Relaxed structures: Fdd2 Ba3P4(010) on P63mc GaN(10-10)

2 cells of Ba3P4(010) on 6 of GaN(10-10), with [001] along [1-210]; the film is strained by +4.9% and +2.9% in the plane and −3.6% along its normal. The learned potential PET-MAD placed the film on the substrate, for up to three pairs of terminations. DFT then relaxed up to 6 Å on each side of the interface, with the rest of the substrate held and the rest of the film rigid, and the same atoms of each slab alone.

The interface (30 Ba, 84 Ga, 84 N and 40 P atoms), relaxed in r2SCAN+rVV10:
238
Lattice="6.3647 0 0 0 15.5482 0 0 0 53.76" pbc="T T F"
N 0.001 3.224 7.004
N 3.183 3.224 7.004
N 0.001 8.407 7.004
N 3.183 8.407 7.004
N 0.001 13.59 7.004
N 3.183 13.59 7.004
Ga 3.181 5.015 7.268
Ga 6.364 5.015 7.268
Ga 3.181 10.198 7.268
Ga 6.364 10.198 7.268
Ga 3.181 15.38 7.268
Ga 6.364 15.38 7.268
Ga 1.593 2.605 7.808
Ga 4.775 2.605 7.808
Ga 1.593 7.788 7.808
Ga 4.775 7.788 7.808
Ga 1.593 12.971 7.808
Ga 4.775 12.971 7.808
N 1.591 0.658 7.882
N 4.773 0.658 7.882
N 1.591 5.841 7.882
N 4.773 5.841 7.882
N 1.591 11.024 7.882
N 4.773 11.024 7.882
N 1.592 3.223 9.729
N 4.774 3.223 9.729
N 1.592 8.406 9.729
N 4.774 8.406 9.729
N 1.592 13.588 9.729
N 4.774 13.588 9.729
Ga 1.59 5.163 9.783
Ga 4.773 5.163 9.783
Ga 1.59 10.346 9.783
Ga 4.773 10.346 9.783
Ga 1.59 15.528 9.783
Ga 4.773 15.528 9.783
N 3.181 0.646 10.646
N 6.363 0.646 10.646
Ga 0.001 2.606 10.636
Ga 3.184 2.606 10.636
N 3.181 5.829 10.646
N 6.363 5.829 10.646
Ga 0.001 7.788 10.636
Ga 3.184 7.788 10.636
N 3.181 11.012 10.646
N 6.363 11.012 10.646
Ga 0.001 12.971 10.636
Ga 3.184 12.971 10.636
Ga 0 0 12.485
Ga 3.182 0 12.485
N 0 3.23 12.485
N 3.182 3.23 12.485
Ga 0 5.183 12.485
Ga 3.182 5.183 12.485
N 0 8.413 12.485
N 3.182 8.413 12.485
Ga 0 10.365 12.485
Ga 3.182 10.365 12.485
N 0 13.596 12.485
N 3.182 13.596 12.485
N 1.591 0.639 13.404
N 4.774 0.639 13.404
Ga 1.591 2.591 13.404
Ga 4.774 2.591 13.404
N 1.591 5.822 13.404
N 4.774 5.822 13.404
Ga 1.591 7.774 13.404
Ga 4.774 7.774 13.404
N 1.591 11.004 13.404
N 4.774 11.004 13.404
Ga 1.591 12.957 13.404
Ga 4.774 12.957 13.404
Ga 1.591 0 15.241
Ga 4.774 0 15.241
N 1.591 3.23 15.241
N 4.774 3.23 15.241
Ga 1.591 5.183 15.241
Ga 4.774 5.183 15.241
N 1.591 8.413 15.241
N 4.774 8.413 15.241
Ga 1.591 10.365 15.241
Ga 4.774 10.365 15.241
N 1.591 13.596 15.241
N 4.774 13.596 15.241
N 0 0.639 16.16
N 3.182 0.639 16.16
Ga 0 2.591 16.16
Ga 3.182 2.591 16.16
N 0 5.822 16.16
N 3.182 5.822 16.16
Ga 0 7.774 16.16
Ga 3.182 7.774 16.16
N 0 11.004 16.16
N 3.182 11.004 16.16
Ga 0 12.957 16.16
Ga 3.182 12.957 16.16
Ga 0 0 17.997
Ga 3.182 0 17.997
N 0 3.23 17.997
N 3.182 3.23 17.997
Ga 0 5.183 17.997
Ga 3.182 5.183 17.997
N 0 8.413 17.997
N 3.182 8.413 17.997
Ga 0 10.365 17.997
Ga 3.182 10.365 17.997
N 0 13.596 17.997
N 3.182 13.596 17.997
N 1.591 0.639 18.916
N 4.774 0.639 18.916
Ga 1.591 2.591 18.916
Ga 4.774 2.591 18.916
N 1.591 5.822 18.916
N 4.774 5.822 18.916
Ga 1.591 7.774 18.916
Ga 4.774 7.774 18.916
N 1.591 11.004 18.916
N 4.774 11.004 18.916
Ga 1.591 12.957 18.916
Ga 4.774 12.957 18.916
Ga 1.592 0.015 20.747
N 1.569 3.241 20.745
N 4.795 3.241 20.749
N 4.771 13.608 20.745
Ga 4.772 0.027 20.758
Ga 1.604 5.193 20.76
Ga 4.777 5.196 20.761
N 1.602 8.408 20.76
N 4.772 8.407 20.772
Ga 1.57 10.351 20.756
Ga 4.779 10.352 20.759
N 1.578 13.598 20.75
N 3.173 0.634 21.645
N 0.01 0.654 21.634
Ga 3.181 2.582 21.587
N 3.17 10.998 21.642
Ga 3.182 12.94 21.593
Ga 6.346 12.923 21.605
Ga 6.364 2.6 21.701
N 0.011 5.819 21.671
N 3.191 5.832 21.675
Ga 0.012 7.772 21.676
Ga 3.183 7.769 21.714
N 6.356 10.99 21.703
N 3.176 3.254 23.37
Ga 3.189 0.02 23.545
Ga 6.362 0.043 23.496
Ga 0.027 5.232 23.529
Ga 3.207 5.202 23.54
N 0.041 8.43 23.503
Ga 3.17 10.359 23.491
N 3.16 13.622 23.465
N 6.345 13.623 23.487
N 3.177 8.416 23.597
Ga 6.326 10.368 23.641
N 0.002 3.229 23.654
Ga 1.571 12.826 24.059
Ga 4.748 12.899 24.204
N 4.794 0.592 24.323
Ga 1.708 2.442 24.29
Ga 4.649 2.44 24.328
N 1.575 0.568 24.417
N 1.595 11.031 24.439
N 4.703 11.075 24.403
N 1.62 5.775 24.491
N 4.812 5.832 24.471
Ga 1.546 7.696 24.484
Ga 4.856 7.808 24.468
P 3.317 2.76 26.417
Ba 6.339 4.136 26.506
P 5.262 8.771 26.68
Ba 2.949 10.739 26.741
Ba 3.461 6.217 26.762
P 0.92 8.221 27.029
Ba 1.131 0.143 27.095
P 4.237 14.494 27.468
P 4.269 1.222 27.77
P 0.988 6.267 28.364
P 2.741 13.347 28.742
Ba 5.698 11.952 29.185
P 5.545 5.598 29.276
Ba 2.767 3.9 29.369
Ba 4.091 0.103 30.726
P 1.079 1.657 30.83
Ba 0.911 7.994 30.837
P 4.252 9.544 30.798
P 2.464 2.821 32.167
Ba 5.716 3.97 32.245
P 5.646 10.595 32.167
Ba 2.533 11.744 32.245
P 2.468 5.128 32.305
P 5.651 12.902 32.305
P 1.059 6.25 33.623
Ba 4.118 7.705 33.595
P 4.242 14.024 33.623
Ba 0.936 15.479 33.595
P 5.833 2.362 35.241
P 2.651 10.136 35.241
Ba 2.523 3.822 35.272
Ba 5.705 11.596 35.272
Ba 4.119 0.084 36.622
P 0.874 1.233 36.555
Ba 0.936 7.858 36.622
P 4.057 9.007 36.555
P 4.046 6.699 36.7
P 0.864 14.473 36.7
Ba 5.71 4.125 37.987
P 2.64 5.58 38.023
Ba 2.527 11.899 37.987
P 5.823 13.355 38.023
P 4.239 1.695 39.632
P 1.056 9.47 39.632
Ba 0.936 0.237 39.657
Ba 4.119 8.011 39.657
P 5.646 2.821 40.95
P 2.464 10.595 40.95
Ba 2.533 3.97 41.028
Ba 5.716 11.744 41.028
P 5.651 5.128 41.088
P 2.468 12.902 41.088
P 4.25 6.227 42.433
Ba 0.939 7.731 42.425
P 1.067 14.001 42.433
Ba 4.121 15.506 42.425
Ba 5.774 3.753 44.025
Ba 2.591 11.527 44.025
P 2.668 2.371 44.125
P 5.85 10.145 44.125
Ba 4.181 7.729 45.291
Ba 0.999 15.503 45.291
P 4.065 1.252 45.538
P 0.875 6.706 45.492
P 0.883 9.026 45.538
P 4.058 14.48 45.492
Ba 2.687 4.252 46.687
Ba 5.87 12.026 46.687
P 5.906 5.463 46.76
P 2.724 13.237 46.76

The strained slab of Fdd2 Ba3P4(010) alone (30 Ba and 40 P atoms), relaxed in r2SCAN+rVV10:
70
Lattice="6.3647 0 0 0 15.5482 0 0 0 33.6" pbc="T T F"
P 2.725 2.456 6.66
Ba 5.89 3.677 6.672
P 5.907 10.23 6.66
Ba 2.708 11.449 6.672
P 0.942 6.703 7.902
P 4.125 14.479 7.902
P 4.076 1.25 7.954
P 0.896 9.023 7.955
Ba 1.023 0.202 8.13
Ba 4.206 7.976 8.132
P 5.89 5.536 9.265
P 2.707 13.31 9.263
Ba 2.604 4.138 9.387
Ba 5.787 11.914 9.387
Ba 4.128 0.163 10.992
P 1.08 1.688 11.018
Ba 0.946 7.937 10.992
P 4.263 9.463 11.018
P 2.487 2.805 12.339
P 5.67 10.579 12.339
Ba 5.739 3.954 12.418
Ba 2.557 11.728 12.418
P 2.492 5.112 12.477
P 5.675 12.886 12.477
P 1.083 6.234 13.795
Ba 4.142 7.689 13.767
P 4.266 14.008 13.795
Ba 0.959 15.463 13.767
P 5.857 2.346 15.414
Ba 2.547 3.805 15.444
P 2.674 10.12 15.414
Ba 5.729 11.58 15.444
P 0.898 1.216 16.728
P 4.081 8.991 16.728
Ba 4.143 0.068 16.795
Ba 0.96 7.842 16.795
P 4.07 6.683 16.872
P 0.888 14.457 16.872
Ba 5.734 4.108 18.159
P 2.664 5.564 18.195
Ba 2.551 11.883 18.159
P 5.846 13.338 18.195
Ba 0.96 0.22 19.829
P 4.262 1.679 19.804
Ba 4.142 7.995 19.829
P 1.08 9.453 19.804
P 5.67 2.805 21.122
P 2.487 10.579 21.122
Ba 2.557 3.954 21.2
Ba 5.739 11.728 21.2
P 5.675 5.112 21.26
P 2.492 12.886 21.26
P 4.274 6.211 22.605
Ba 0.963 7.715 22.597
P 1.091 13.985 22.605
Ba 4.145 15.489 22.597
Ba 5.797 3.737 24.198
Ba 2.615 11.511 24.198
P 2.692 2.355 24.297
P 5.874 10.129 24.297
Ba 4.205 7.712 25.463
Ba 1.023 15.487 25.463
P 4.089 1.235 25.71
P 0.899 6.69 25.664
P 0.907 9.009 25.71
P 4.081 14.464 25.664
Ba 2.711 4.236 26.859
P 5.93 5.447 26.932
Ba 5.894 12.01 26.859
P 2.747 13.221 26.932
